Relaxed structures from a DFT study of an O vacancy in amorphous In-Ga oxide (In:Ga = 1:2)

They can include metastable forms and reference structures, such as a clean host or a free molecule. Learned potentials proposed many of the starting structures, and made any amorphous part.

A periodic cell (Ga48In24O107, charge +2), relaxed in HSE06:
179
Lattice="13.0972 0 0 0 13.0972 0 0 0 13.0972" pbc="T T T"
O 10.627 9.46 0.036
In 5.074 5.315 0.083
O 0.827 6.074 0.254
O 0.421 10.684 0.326
Ga 10.2 11.225 0.329
O 3.014 9.197 0.438
O 8.334 10.848 0.404
Ga 12.979 1.831 0.614
O 11.111 12.819 0.731
In 4.621 0.128 0.75
Ga 2.69 3.235 0.859
O 6.87 5.452 0.992
O 5.712 11.483 1.078
O 3.634 6.236 1.166
O 6.389 1.376 1.301
Ga 11.082 4.235 1.285
O 12.809 8.305 1.281
O 3.304 1.595 1.415
O 9.214 4.415 1.442
O 0.671 0.538 1.632
O 11.502 2.469 1.562
O 9.109 8.034 1.671
In 9.912 1.113 1.898
Ga 0.008 6.596 1.949
Ga 7.157 10.763 1.91
In 12.768 11.834 1.967
In 1.741 9.092 2.195
In 10.946 8.8 2.276
O 12.434 4.914 2.426
O 10.879 10.91 2.379
O 3.307 12.204 2.35
Ga 2.255 0.573 2.525
O 2.555 4.058 2.535
O 6.72 9.059 2.477
Ga 7.791 4.976 2.612
Ga 2.991 5.886 2.845
O 1.573 7.063 2.83
Ga 6.732 2.079 2.938
O 8.569 2.113 3.187
O 6.457 3.874 3.242
O 8.029 11.744 3.244
Ga 8.208 8.201 3.292
O 3.461 9.362 3.326
O 0.704 10.485 3.287
O 11.745 7.247 3.414
O 8.376 6.276 3.691
Ga 3.762 11.119 3.74
O 10.158 0.186 3.848
In 5.179 8.371 3.846
O 4.459 6.324 3.893
Ga 9.863 11.392 3.939
O 5.875 0.882 4.101
Ga 13.051 4.536 4.135
O 9.579 9.396 4.076
O 13.022 12.814 4.064
O 2.559 1.248 4.194
O 0.434 2.77 4.247
Ga 2.321 3.184 4.245
O 5.483 10.964 4.232
Ga 6.681 12.252 4.435
Ga 9.31 1.557 4.831
O 4.073 3.127 4.846
O 1.688 4.971 4.822
Ga 12.588 1.308 4.857
In 5.379 4.704 4.938
O 7.073 8.026 4.853
Ga 0.879 11.446 4.87
Ga 4.231 1.301 4.999
Ga 11.268 6.857 5.119
O 10.987 2.357 5.151
O 2.718 11.631 5.221
O 11.843 5.092 5.394
Ga 8 6.541 5.646
O 10.644 11.361 5.733
O 7.182 4.941 5.894
O 4.908 8.79 5.93
O 9.684 7.163 5.997
O 8.148 2.012 6.137
O 2.066 7.975 6.116
O 7.351 12.563 6.086
O 11.989 8.211 6.179
In 10.042 9.343 6.235
Ga 11.039 3.716 6.386
O 4.595 0.247 6.455
Ga 6.623 8.977 6.532
O 0.467 10.639 6.464
O 12.894 0.66 6.582
In 2.467 5.931 6.56
Ga 0.516 8.818 6.598
O 8.085 10.075 6.556
O 4.408 5.292 6.715
Ga 6.537 1.01 6.799
O 5.891 2.731 6.947
Ga 3.511 8.793 7.03
Ga 3.34 12.053 6.97
Ga 11.429 12.513 6.965
O 2.455 2.391 7.133
O 9.531 4.427 7.116
Ga 7.672 3.62 7.215
O 7.23 7.423 7.369
O 10.433 0.813 7.689
Ga 7.466 11.458 7.675
Ga 1.237 1.232 7.758
O 12.006 3.289 7.904
O 3.465 10.417 7.91
In 4.164 3.118 8.025
O 1.943 12.647 8.008
O 1.548 5.144 8.254
In 5.625 6.175 8.344
O 3.585 7.46 8.313
O 10.146 9.191 8.333
O 6.247 10.137 8.282
O 6.708 0.08 8.419
O 11.812 5.988 8.361
O 0.683 8.815 8.512
Ga 9.996 5.448 8.553
O 11.906 11.753 8.569
O 7.339 4.941 8.673
In 0.721 11.039 8.736
Ga 12.97 4.624 8.797
Ga 11.586 1.7 8.891
O 8.045 2.564 8.85
In 8.792 0.712 9.132
In 8.221 8.316 9.141
O 8.734 11.695 9.071
In 11.724 7.944 9.186
O 0.272 1.521 9.336
O 4.364 4.792 9.308
Ga 4.907 10.557 9.512
O 9.736 6.955 9.593
O 4.29 12.354 9.646
O 4.854 2.055 9.705
Ga 2.65 5.017 9.845
O 6.495 7.392 9.845
In 2.286 8.181 9.813
In 10.479 10.763 9.802
Ga 8.041 3.929 10.044
Ga 5.709 0.449 10.057
O 9.832 4.501 10.191
O 10.418 1.393 10.275
O 2.412 3.317 10.428
O 12.021 9.602 10.433
O 13.022 4.123 10.581
O 4.108 9.178 10.575
O 1.647 11.222 10.58
O 1.821 6.332 10.778
Ga 2.885 12.549 10.845
O 7.458 0.387 10.912
O 8.7 9.472 10.875
Ga 0.86 2.33 11.032
O 5.946 10.976 11.091
Ga 3.836 2.347 11.25
O 11.982 6.92 11.195
Ga 5.457 7.925 11.166
Ga 10.349 5.972 11.284
In 7.908 11.407 11.309
O 2.378 1.088 11.394
O 1.389 8.733 11.647
O 10.053 11.972 11.598
O 4.372 6.581 11.728
O 7.527 3.738 11.836
Ga 13.022 5.434 11.902
Ga 10.702 0.704 11.982
O 5.157 1.033 11.987
O 12.475 1.381 12.016
O 8.871 6.511 12.227
In 12.472 8.918 12.341
Ga 1.908 10.447 12.377
In 7.228 1.699 12.54
O 3.379 11.698 12.485
O 6.311 8.606 12.645
O 4.033 3.599 12.72
O 11.32 4.973 12.734
In 2.532 7.168 12.731
In 8.494 8.569 12.849
In 4.885 10.178 12.806
O 9.242 1.387 13.034
Ga 8.283 4.99 13.014
O 1.089 3.068 13.06

A periodic cell (Ga48In24O107, charge +2), relaxed in r2SCAN:
179
Lattice="13.0972 0 0 0 13.0972 0 0 0 13.0972" pbc="T T T"
O 10.638 9.458 0.07
O 0.825 6.073 0.242
O 3.135 9.006 0.362
O 8.371 10.884 0.427
Ga 10.269 11.26 0.366
Ga 13.05 1.916 0.638
O 0.699 10.612 0.63
In 4.54 0.222 0.845
Ga 8.68 6.116 0.842
O 11.186 12.845 0.759
Ga 2.687 3.579 0.934
O 3.597 5.396 1.094
O 5.675 11.514 1.096
O 6.955 5.533 1.191
O 12.732 8.239 1.227
O 6.373 1.369 1.291
Ga 11.107 4.215 1.409
O 3.338 1.898 1.585
O 11.547 2.457 1.645
O 9.088 7.801 1.612
O 0.727 0.656 1.714
O 9.343 4.632 1.74
In 9.928 1.123 1.909
Ga 7.125 10.779 1.9
Ga 0.061 6.591 1.965
In 12.845 11.899 2.05
In 1.716 9.194 2.08
In 10.98 8.806 2.309
O 6.757 9.042 2.425
O 10.89 10.926 2.377
O 12.45 4.946 2.457
O 3.326 12.441 2.452
O 1.723 7.11 2.643
Ga 2.268 0.875 2.674
O 1.983 4.179 2.729
Ga 7.716 4.766 2.789
Ga 2.99 5.753 2.847
Ga 6.713 1.989 2.947
O 8.552 2.177 3.189
O 3.474 9.453 3.191
O 6.315 3.745 3.308
Ga 8.164 8.146 3.303
O 8.032 11.721 3.255
O 0.644 10.416 3.386
O 11.837 7.307 3.455
O 8.276 6.226 3.71
Ga 3.755 11.182 3.719
In 5.135 8.399 3.813
O 10.132 0.199 3.87
O 4.438 6.31 3.855
Ga 9.857 11.394 3.922
Ga 0.323 4.421 3.966
O 9.552 9.329 3.974
O 5.881 0.765 4.07
O 12.966 12.769 4.094
O 5.476 10.909 4.231
O 2.501 1.104 4.479
Ga 6.706 12.163 4.49
O 0.432 2.678 4.573
O 7.026 8.019 4.84
Ga 4.286 1.212 4.943
Ga 12.443 1.24 4.886
Ga 9.261 1.57 4.86
O 4.036 3.033 4.921
Ga 0.873 11.42 4.915
In 5.282 4.668 4.984
Ga 11.343 6.751 5.118
O 10.921 2.347 5.167
O 1.752 4.836 5.202
Ga 2.193 2.949 5.259
O 12.002 5.033 5.27
O 2.725 11.515 5.27
Ga 7.968 6.502 5.64
O 10.607 11.286 5.704
O 7.146 4.892 5.884
O 9.687 7.1 5.912
O 4.867 8.759 5.917
O 8.065 1.97 6.146
O 2.046 8.014 6.063
O 7.337 12.541 6.135
In 10.012 9.252 6.186
Ga 11.143 3.78 6.327
O 11.967 8.11 6.274
O 4.594 0.232 6.488
Ga 6.586 8.96 6.513
O 8.064 10.05 6.511
O 0.403 10.62 6.506
O 12.811 0.556 6.596
Ga 0.487 8.792 6.605
In 2.473 6.025 6.741
O 4.395 5.239 6.795
Ga 6.468 0.961 6.891
O 5.859 2.706 7.011
Ga 3.466 8.814 7.008
Ga 3.341 12.039 6.996
Ga 11.354 12.422 6.988
O 2.315 2.421 7.102
O 9.553 4.339 7.079
Ga 7.681 3.578 7.205
O 7.216 7.394 7.333
O 10.369 0.761 7.668
Ga 1.117 1.163 7.745
Ga 7.475 11.415 7.697
O 12.075 3.211 7.851
O 3.437 10.395 7.939
O 1.916 12.636 7.989
In 4.158 3.058 8.127
O 11.675 5.844 8.35
In 5.645 6.142 8.343
O 3.54 7.446 8.285
O 10.097 9.141 8.29
O 6.245 10.073 8.28
O 1.506 5.2 8.395
O 0.68 8.747 8.523
O 6.654 13.081 8.48
Ga 9.787 5.332 8.605
O 11.877 11.691 8.591
O 7.449 4.991 8.656
In 0.711 10.982 8.72
Ga 11.539 1.664 8.843
Ga 12.922 4.584 8.821
O 7.96 2.575 8.875
In 8.745 0.731 9.136
In 11.653 7.821 9.098
In 8.208 8.299 9.101
O 8.758 11.703 9.058
O 0.213 1.412 9.341
O 4.419 4.754 9.393
Ga 4.871 10.523 9.481
O 9.676 6.891 9.618
O 4.15 12.286 9.611
O 4.814 1.878 9.712
O 6.496 7.372 9.845
In 10.465 10.701 9.814
Ga 2.672 4.919 9.91
In 2.28 8.121 9.872
Ga 7.824 3.911 10.138
Ga 5.66 0.246 10.169
O 2.407 3.144 10.204
O 10.412 1.392 10.267
O 9.665 4.41 10.283
O 11.93 9.424 10.438
O 13.016 4.035 10.599
O 4.16 9.142 10.601
O 1.536 11.176 10.612
O 8.713 9.565 10.781
O 7.483 0.436 10.936
O 2.046 6.28 10.898
Ga 2.797 12.491 10.869
Ga 0.836 2.271 10.991
O 5.936 11.2 10.998
Ga 3.798 2.218 11.245
O 11.973 6.72 11.167
Ga 5.527 7.898 11.228
Ga 10.278 5.839 11.326
In 7.939 11.492 11.31
O 2.293 1.026 11.461
O 10.101 11.979 11.629
O 1.333 8.662 11.672
O 6.98 3.714 11.765
Ga 10.717 0.739 11.986
O 5.091 0.883 12.016
Ga 12.987 5.229 12.025
O 4.623 6.539 11.983
O 12.488 1.415 12.059
O 8.939 6.697 12.258
In 12.402 8.585 12.271
Ga 1.896 10.324 12.364
In 7.194 1.758 12.531
O 3.312 11.626 12.489
O 3.988 3.49 12.562
O 6.429 8.795 12.556
In 8.572 8.768 12.738
O 11.269 4.911 12.817
In 4.888 10.236 12.753
In 5.455 4.907 12.944
In 2.706 6.944 12.855
O 9.247 1.41 13.046
O 1.088 3.213 13.038

A periodic cell (Ga48In24O107, charge +2), relaxed in HSE06:
179
Lattice="13.0972 0 0 0 13.0972 0 0 0 13.0972" pbc="T T T"
O 10.62 9.455 0.078
O 0.828 6.075 0.215
O 3.119 8.962 0.339
O 8.362 10.877 0.438
Ga 10.262 11.254 0.374
Ga 13.061 1.906 0.646
O 0.706 10.596 0.637
O 11.185 12.832 0.77
In 4.586 0.233 0.905
Ga 2.699 3.578 0.939
Ga 8.692 6.123 0.857
O 3.574 5.39 1.047
O 5.672 11.5 1.064
O 6.979 5.488 1.166
O 12.697 8.224 1.205
O 6.405 1.372 1.319
Ga 11.126 4.218 1.426
O 3.354 1.91 1.593
O 11.555 2.458 1.643
O 9.066 7.811 1.615
O 0.732 0.654 1.734
O 9.371 4.66 1.767
In 9.945 1.13 1.918
Ga 0.059 6.595 1.945
Ga 7.101 10.78 1.92
In 12.855 11.893 2.048
In 1.732 9.197 2.065
In 10.962 8.802 2.3
O 6.746 9.041 2.435
O 10.904 10.918 2.389
O 3.336 12.464 2.445
O 12.483 4.942 2.459
O 1.71 7.128 2.625
Ga 2.284 0.891 2.675
O 2.014 4.206 2.754
Ga 7.725 4.761 2.783
Ga 2.995 5.791 2.79
Ga 6.734 2.008 2.969
O 8.569 2.205 3.191
O 3.48 9.473 3.175
O 6.316 3.758 3.312
Ga 8.15 8.151 3.313
O 8.026 11.724 3.261
O 11.812 7.295 3.419
O 0.676 10.437 3.365
O 8.242 6.231 3.701
O 4.48 6.342 3.719
Ga 3.75 11.198 3.708
In 5.127 8.411 3.811
O 10.108 0.203 3.861
Ga 9.854 11.391 3.919
Ga 0.349 4.429 3.981
O 9.539 9.333 3.967
O 5.891 0.807 4.1
O 5.487 10.963 4.143
O 12.975 12.778 4.102
O 2.564 1.188 4.46
Ga 6.708 12.191 4.497
O 0.443 2.684 4.596
O 7.01 8.01 4.846
Ga 12.458 1.246 4.899
Ga 9.267 1.586 4.857
In 5.29 4.757 4.941
Ga 0.875 11.417 4.906
Ga 4.323 1.284 4.995
O 4.066 3.106 5.095
Ga 11.342 6.757 5.091
O 10.928 2.339 5.184
O 2.725 11.565 5.248
Ga 2.2 2.97 5.3
O 1.745 4.833 5.256
O 11.995 5.037 5.261
Ga 7.97 6.495 5.638
O 10.59 11.285 5.706
O 7.153 4.877 5.884
O 9.687 7.107 5.869
O 4.875 8.883 5.893
O 8.057 1.96 6.137
O 2.042 8.02 6.074
O 11.961 8.129 6.222
In 10 9.247 6.184
O 7.297 12.524 6.161
Ga 11.142 3.79 6.326
O 4.574 0.272 6.53
Ga 6.595 8.954 6.51
O 8.064 10.052 6.523
O 0.425 10.611 6.492
O 12.784 0.549 6.607
O 4.516 5.723 6.58
Ga 0.478 8.785 6.605
In 2.503 6.043 6.76
Ga 6.487 0.95 6.937
Ga 3.48 8.811 6.996
Ga 3.331 12.045 6.984
Ga 11.327 12.416 6.998
O 2.297 2.376 7.132
O 5.865 2.68 7.095
O 9.554 4.346 7.08
Ga 7.684 3.564 7.206
O 7.26 7.404 7.327
O 10.359 0.744 7.705
Ga 7.469 11.4 7.722
Ga 1.081 1.133 7.755
O 12.048 3.22 7.867
O 3.449 10.406 7.914
O 1.899 12.621 7.981
In 4.129 2.833 8.191
In 5.686 6.12 8.283
O 3.484 7.5 8.312
O 10.086 9.122 8.289
O 6.248 10.061 8.297
O 1.484 5.19 8.365
O 11.661 5.85 8.371
O 0.629 8.753 8.522
O 6.662 13.061 8.519
Ga 9.779 5.321 8.615
O 11.862 11.652 8.579
O 7.454 4.965 8.663
In 0.697 10.976 8.698
Ga 12.909 4.588 8.821
Ga 11.518 1.673 8.86
O 8.005 2.559 8.871
O 4.33 4.707 9.108
In 11.625 7.816 9.109
In 8.201 8.286 9.109
O 8.761 11.694 9.075
In 8.743 0.711 9.18
O 0.195 1.422 9.348
Ga 4.851 10.518 9.46
O 9.657 6.879 9.623
O 4.121 12.269 9.623
O 4.848 1.815 9.801
Ga 2.664 4.893 9.844
O 6.468 7.36 9.802
In 10.455 10.687 9.815
In 2.246 8.132 9.861
Ga 7.836 3.879 10.138
Ga 5.667 0.155 10.243
O 2.444 3.125 10.221
O 10.41 1.384 10.291
O 9.663 4.409 10.291
O 11.873 9.39 10.459
O 13.055 4.042 10.599
O 4.167 9.154 10.609
O 1.492 11.164 10.595
O 8.694 9.555 10.786
O 2.115 6.275 10.854
Ga 2.765 12.459 10.869
O 7.497 0.418 10.978
Ga 0.848 2.264 10.996
O 5.944 11.251 10.971
O 11.957 6.703 11.173
Ga 5.519 7.89 11.198
Ga 3.806 2.169 11.306
Ga 10.264 5.837 11.331
In 7.946 11.474 11.33
O 2.287 1.004 11.459
O 1.3 8.65 11.646
O 10.102 11.968 11.639
O 6.984 3.679 11.757
Ga 10.722 0.728 12.004
Ga 12.965 5.224 12.028
O 4.658 6.514 11.969
O 5.096 0.842 12.078
O 12.493 1.414 12.071
O 8.95 6.706 12.277
In 12.377 8.564 12.271
Ga 1.87 10.294 12.348
O 6.419 8.814 12.511
O 3.281 11.566 12.46
In 7.21 1.746 12.552
O 4.026 3.466 12.583
In 8.558 8.77 12.744
In 4.873 10.232 12.726
O 11.266 4.898 12.824
In 2.716 6.921 12.809
In 5.47 4.896 12.939
O 9.257 1.399 13.071
O 1.108 3.193 13.057

A periodic cell (Ga48In24O107, charge +2), relaxed in r2SCAN:
179
Lattice="13.0972 0 0 0 13.0972 0 0 0 13.0972" pbc="T T T"
O 10.641 9.456 0.068
O 0.843 6.05 0.187
O 3.139 8.993 0.339
O 8.369 10.867 0.426
Ga 10.256 11.255 0.365
Ga 13.075 1.902 0.613
O 0.649 10.547 0.565
In 4.6 0.118 0.792
Ga 2.825 3.461 0.836
O 11.164 12.845 0.754
O 3.612 5.448 0.93
Ga 8.722 6.117 0.854
O 5.701 11.447 1.023
O 7.007 5.511 1.184
O 12.72 8.195 1.237
O 6.427 1.286 1.302
O 3.381 1.726 1.425
Ga 11.162 4.214 1.367
O 0.72 0.58 1.629
O 11.566 2.454 1.606
O 9.114 7.798 1.621
O 9.415 4.648 1.753
In 9.911 1.157 1.889
Ga 0.111 6.545 1.905
Ga 7.118 10.757 1.912
In 12.817 11.867 2.016
In 1.724 9.171 2.053
In 10.992 8.778 2.333
O 3.287 12.272 2.343
O 12.547 4.9 2.446
O 6.776 9.007 2.392
O 10.879 10.908 2.371
Ga 2.305 0.715 2.507
O 1.759 7.066 2.573
O 2.451 3.999 2.664
Ga 3.085 5.777 2.689
Ga 7.77 4.722 2.786
Ga 6.679 1.987 2.944
O 8.531 2.24 3.184
O 6.298 3.757 3.248
O 3.428 9.411 3.232
O 8.015 11.734 3.244
Ga 8.172 8.123 3.301
O 0.631 10.405 3.348
O 11.809 7.234 3.48
O 4.54 6.336 3.65
O 8.294 6.199 3.722
Ga 3.729 11.148 3.717
O 10.095 0.218 3.824
In 5.144 8.401 3.766
Ga 9.835 11.41 3.899
O 9.553 9.322 3.976
O 5.815 0.832 4.118
O 5.492 10.936 4.069
O 12.976 12.788 4.058
O 2.543 1.248 4.238
Ga 13.045 4.534 4.189
O 0.385 2.753 4.332
Ga 2.265 3.182 4.376
Ga 6.659 12.217 4.45
Ga 9.252 1.583 4.834
O 7.011 8.01 4.815
Ga 12.518 1.284 4.851
In 5.314 4.753 4.895
O 1.623 4.97 4.935
Ga 0.854 11.419 4.88
O 4.012 3.158 5.016
Ga 4.205 1.321 5.05
O 10.93 2.347 5.154
Ga 11.241 6.817 5.154
O 2.704 11.608 5.23
O 11.783 5.058 5.41
Ga 7.938 6.504 5.649
O 10.594 11.33 5.677
O 7.145 4.873 5.866
O 4.862 8.912 5.851
O 9.627 7.153 5.965
O 8.08 1.969 6.149
O 2.038 7.979 6.059
O 7.296 12.537 6.102
In 10.001 9.311 6.192
O 11.941 8.145 6.275
Ga 11.002 3.691 6.417
O 4.548 0.243 6.508
O 4.467 5.737 6.498
Ga 6.58 8.976 6.474
O 8.053 10.074 6.484
O 0.405 10.607 6.466
O 12.823 0.587 6.559
In 2.442 5.941 6.61
Ga 0.489 8.782 6.582
Ga 6.475 0.961 6.865
O 5.829 2.688 6.997
Ga 3.491 8.755 6.978
Ga 3.308 12.023 7.004
Ga 11.353 12.474 6.952
O 2.357 2.316 7.086
O 9.468 4.354 7.12
Ga 7.617 3.579 7.221
O 7.205 7.415 7.3
O 10.377 0.8 7.664
Ga 1.144 1.157 7.729
Ga 7.468 11.426 7.683
O 12.02 3.206 7.882
O 3.443 10.361 7.903
O 1.87 12.584 7.996
In 4.071 2.819 8.113
O 1.46 5.171 8.275
In 5.608 6.168 8.261
O 3.551 7.473 8.316
O 10.089 9.172 8.29
O 6.267 10.06 8.275
O 11.636 5.865 8.361
O 0.643 8.741 8.5
O 6.659 13.078 8.458
Ga 9.748 5.374 8.615
O 11.855 11.72 8.553
O 7.386 4.995 8.653
In 0.662 10.961 8.711
Ga 12.885 4.595 8.788
Ga 11.557 1.642 8.878
O 7.941 2.58 8.876
O 8.763 11.716 9.032
In 8.744 0.743 9.125
O 4.312 4.7 9.057
In 11.639 7.851 9.097
In 8.185 8.344 9.071
O 0.232 1.413 9.338
Ga 4.857 10.512 9.429
O 9.648 6.932 9.62
O 4.142 12.275 9.556
O 4.877 1.848 9.736
Ga 2.65 4.906 9.775
O 6.49 7.377 9.775
In 2.264 8.135 9.826
In 10.462 10.729 9.805
Ga 7.802 3.922 10.127
Ga 5.684 0.184 10.175
O 2.444 3.158 10.243
O 10.406 1.387 10.274
O 9.641 4.442 10.28
O 11.954 9.477 10.424
O 13.036 4.056 10.565
O 4.168 9.165 10.604
O 1.533 11.135 10.589
O 2.014 6.253 10.795
O 8.713 9.577 10.777
Ga 2.786 12.461 10.812
O 7.515 0.433 10.929
O 5.946 11.232 10.943
Ga 0.868 2.274 10.982
O 11.954 6.776 11.147
Ga 3.836 2.177 11.241
Ga 5.533 7.888 11.161
Ga 10.265 5.872 11.313
In 7.947 11.495 11.315
O 2.319 1.001 11.412
O 10.105 11.981 11.628
O 1.346 8.626 11.652
O 6.991 3.722 11.764
O 4.62 6.49 11.822
Ga 12.989 5.302 11.934
Ga 10.719 0.742 11.99
O 5.136 0.835 11.999
O 12.492 1.43 12.036
O 8.934 6.704 12.265
In 12.414 8.657 12.278
Ga 1.911 10.303 12.34
O 3.32 11.604 12.44
In 7.186 1.758 12.522
O 6.427 8.759 12.511
O 4.131 3.432 12.556
In 2.709 6.941 12.741
In 8.568 8.766 12.732
In 4.888 10.198 12.683
O 11.3 4.947 12.793
In 5.506 4.959 12.907
O 9.249 1.438 13.033
O 1.175 3.146 13.035

A periodic cell (Ga48In24O107, charge +2), relaxed in HSE06:
179
Lattice="13.0972 0 0 0 13.0972 0 0 0 13.0972" pbc="T T T"
O 10.633 9.457 0.064
O 0.846 6.042 0.169
O 3.131 8.968 0.317
O 8.368 10.867 0.419
Ga 10.253 11.248 0.351
Ga 13.071 1.887 0.623
O 0.663 10.53 0.576
In 4.63 0.139 0.811
Ga 2.826 3.457 0.837
O 11.162 12.826 0.757
O 3.609 5.451 0.912
Ga 8.719 6.139 0.866
O 5.703 11.452 1.012
O 7.009 5.503 1.162
O 12.685 8.17 1.218
O 6.429 1.316 1.299
O 3.373 1.721 1.417
Ga 11.15 4.216 1.383
O 0.711 0.567 1.646
O 11.558 2.456 1.601
O 9.098 7.82 1.621
O 9.412 4.679 1.775
In 9.925 1.142 1.89
Ga 0.118 6.542 1.886
Ga 7.115 10.761 1.906
In 1.746 9.172 2.039
In 12.821 11.85 2.016
In 10.982 8.771 2.325
O 3.316 12.29 2.341
O 6.766 9.021 2.407
O 10.896 10.893 2.379
Ga 2.308 0.71 2.502
O 12.538 4.913 2.454
O 1.76 7.074 2.553
O 2.469 4.017 2.66
Ga 3.098 5.794 2.664
Ga 7.75 4.758 2.779
Ga 6.7 1.997 2.947
O 8.548 2.214 3.173
O 3.452 9.416 3.206
O 8.012 11.728 3.243
O 6.321 3.761 3.268
Ga 8.165 8.148 3.311
O 0.666 10.414 3.329
O 11.798 7.248 3.479
O 4.546 6.34 3.639
O 8.261 6.229 3.714
Ga 3.737 11.15 3.705
O 10.09 0.206 3.818
In 5.146 8.403 3.778
Ga 9.841 11.401 3.898
O 9.55 9.334 3.978
O 5.83 0.845 4.114
O 5.49 10.954 4.079
O 12.981 12.782 4.072
O 2.567 1.271 4.22
Ga 13.042 4.532 4.194
O 0.392 2.753 4.329
Ga 2.275 3.195 4.358
Ga 6.663 12.225 4.45
Ga 9.262 1.579 4.825
O 7.007 8.03 4.827
Ga 12.54 1.282 4.864
In 5.31 4.768 4.899
O 1.615 4.961 4.947
Ga 0.862 11.408 4.872
Ga 4.221 1.339 5.048
O 4.016 3.174 5.019
Ga 11.238 6.825 5.147
O 10.939 2.334 5.167
O 2.707 11.612 5.21
O 11.769 5.058 5.401
Ga 7.927 6.52 5.652
O 10.593 11.325 5.684
O 7.139 4.886 5.863
O 9.62 7.167 5.939
O 4.86 8.91 5.853
O 8.088 1.972 6.137
O 2.028 7.96 6.091
O 7.294 12.532 6.105
In 9.993 9.312 6.199
O 11.935 8.147 6.272
Ga 10.994 3.692 6.414
O 4.551 0.243 6.491
O 4.462 5.767 6.488
Ga 6.575 8.984 6.489
O 8.055 10.071 6.509
O 0.426 10.593 6.454
O 12.822 0.596 6.575
In 2.442 5.928 6.612
Ga 0.481 8.773 6.598
Ga 6.494 0.958 6.867
O 5.834 2.673 6.997
Ga 3.49 8.751 6.98
Ga 3.31 12.022 6.977
Ga 11.357 12.467 6.958
O 2.378 2.309 7.129
O 9.467 4.367 7.128
Ga 7.611 3.583 7.216
O 7.201 7.42 7.305
O 10.386 0.78 7.688
Ga 1.154 1.154 7.741
Ga 7.467 11.429 7.692
O 11.992 3.222 7.898
O 3.444 10.369 7.884
O 1.874 12.578 7.973
In 4.096 2.803 8.125
O 1.46 5.162 8.271
In 5.595 6.168 8.26
O 3.555 7.489 8.327
O 10.08 9.155 8.293
O 6.249 10.08 8.263
O 11.652 5.873 8.384
O 0.637 8.758 8.512
O 11.862 11.681 8.541
O 6.668 13.084 8.463
O 7.329 4.965 8.65
Ga 9.79 5.355 8.627
In 0.679 10.969 8.692
Ga 12.892 4.591 8.796
Ga 11.557 1.646 8.882
O 7.962 2.575 8.863
O 4.29 4.695 9.02
O 8.764 11.72 9.04
In 8.749 0.742 9.141
In 11.622 7.85 9.113
In 8.189 8.32 9.074
O 0.232 1.431 9.338
Ga 4.851 10.519 9.425
O 9.642 6.915 9.615
O 4.137 12.274 9.572
O 4.875 1.843 9.754
Ga 2.646 4.901 9.769
O 6.478 7.387 9.763
In 2.262 8.143 9.821
In 10.457 10.722 9.795
Ga 7.786 3.912 10.112
Ga 5.682 0.176 10.186
O 10.41 1.383 10.278
O 2.445 3.173 10.29
O 9.621 4.446 10.286
O 11.905 9.446 10.44
O 13.044 4.063 10.573
O 4.171 9.171 10.598
O 1.52 11.139 10.577
O 2.058 6.274 10.777
O 8.699 9.574 10.767
Ga 2.783 12.451 10.824
O 7.514 0.429 10.936
O 5.951 11.241 10.936
Ga 0.873 2.271 10.996
O 11.933 6.762 11.162
Ga 5.533 7.897 11.156
Ga 3.835 2.17 11.257
Ga 10.245 5.87 11.322
In 7.947 11.491 11.298
O 2.321 0.996 11.404
O 1.323 8.63 11.631
O 10.102 11.975 11.621
O 6.991 3.702 11.754
O 4.646 6.494 11.835
Ga 12.955 5.293 11.948
Ga 10.717 0.735 11.991
O 5.138 0.827 12.011
O 12.49 1.423 12.045
O 8.939 6.72 12.28
In 12.401 8.639 12.277
Ga 1.897 10.288 12.326
O 3.305 11.573 12.431
In 7.199 1.753 12.521
O 6.424 8.78 12.499
O 4.147 3.421 12.575
In 2.716 6.929 12.721
In 8.565 8.778 12.722
In 4.884 10.207 12.675
O 11.28 4.935 12.803
In 5.509 4.952 12.895
O 9.251 1.416 13.044
O 1.175 3.125 13.055
